Relaxed crystal structures

ScMgSb (P4/nmm), relaxed in r2SCAN:
{"group": "P4/nmm", "origin": 2, "cell": {"a": 4.141, "c": 8.101}, "sites": [["Mg", "2a", 0.75, 0.25, 0], ["Sc", "2c", 0.25, 0.25, 0.3397], ["Sb", "2c", 0.25, 0.25, 0.7016]]}

LiSc3Sb4 (Pm-3m), relaxed in r2SCAN:
{"group": "Pm-3m", "cell": {"a": 5.866}, "sites": [["Li", "1a", 0, 0, 0], ["Sc", "3c", 0, 0.5, 0.5], ["Sb", "1b", 0.5, 0.5, 0.5], ["Sb", "3d", 0.5, 0, 0]]}

Sc2SbN (P63/mmc), relaxed in r2SCAN:
{"group": "P6_3/mmc", "cell": {"a": 3.344, "c": 13.917}, "sites": [["Sc", "4f", "1/3", "2/3", 0.0838], ["Sb", "2d", "1/3", "2/3", 0.75], ["N", "2a", 0, 0, 0]]}

Sc2CuSb (I4/mmm), relaxed in r2SCAN:
{"group": "I4/mmm", "cell": {"a": 4.35, "c": 8.219}, "sites": [["Sc", "4d", 0, 0.5, 0.25], ["Cu", "2a", 0, 0, 0], ["Sb", "2b", 0, 0, 0.5]]}
